Relaxed point defects in ZnPtAl4As4 (I-4)

Each is one defect in a periodic cell, named by the atoms that it adds and removes. Nearby atoms may have rearranged, and its site needn't be the most stable one. Unless it was free, the lattice is the bulk crystal's, which may come from another functional.

One Zn vacancy (Al24As24Pt6Zn5, net moment 2 μB), relaxed in r2SCAN:
59
Lattice="0 -8.9465 -5.6291 -8.9465 8.9465 0 0 17.893 -5.6291" pbc="T T T"
As -1.643 8.137 -10.059
Pt -0.074 4.492 -9.785
As -3.586 11.62 -9.842
As -5.381 15.199 -9.848
Al -2.587 9.804 -8.564
Al -6.358 17.015 -8.551
Al -0.97 6.411 -8.46
Al -7.998 20.427 -8.458
Al -6.268 8.055 -8.439
Al -8.046 11.615 -8.435
Zn -4.491 13.407 -8.428
Pt -4.416 8.965 -7.093
As -0.891 10.724 -7.052
As -8.063 16.091 -7.052
As -6.294 21.474 -7.058
Pt -4.442 0.045 -6.973
As -0.895 1.808 -7.024
As -6.241 3.608 -7.012
As -2.676 5.394 -7.037
As -8.056 7.162 -7.025
As -6.286 12.519 -7.028
As -2.704 14.299 -7.02
Pt -4.564 17.837 -7.033
Al -1.794 12.498 -5.656
Al -3.582 -1.833 -5.617
Zn -0.006 0.009 -5.612
Al -1.803 3.588 -5.638
Al -7.154 5.396 -5.623
Al -3.598 7.173 -5.619
Al -5.357 10.728 -5.638
Al -7.152 14.325 -5.64
Al -3.538 16.098 -5.576
Zn -8.943 17.884 -5.624
Al -5.367 19.698 -5.631
Al -7.198 23.206 -5.564
Al -1.755 -5.334 -5.533
Al -5.418 1.829 -5.541
As -7.294 0.803 -4.409
As -1.821 -0.882 -4.226
As -3.561 2.676 -4.186
As -5.374 6.281 -4.183
As -1.805 8.05 -4.222
As -7.131 9.833 -4.226
As -3.579 11.621 -4.224
Pt -8.94 13.41 -4.2
As -5.373 15.233 -4.222
As -7.142 18.788 -4.227
Pt -8.887 4.468 -4.127
Al -0.973 -2.663 -2.797
Al -2.751 0.844 -2.772
Zn -4.473 4.475 -2.793
Al -0.902 6.281 -2.793
Al -6.217 8.102 -2.779
Al -2.663 9.853 -2.826
Al -7.976 11.613 -2.794
Zn -4.462 13.434 -2.826
As -0.94 1.896 -1.46
As -8.021 7.059 -1.45
As -2.657 5.336 -1.397
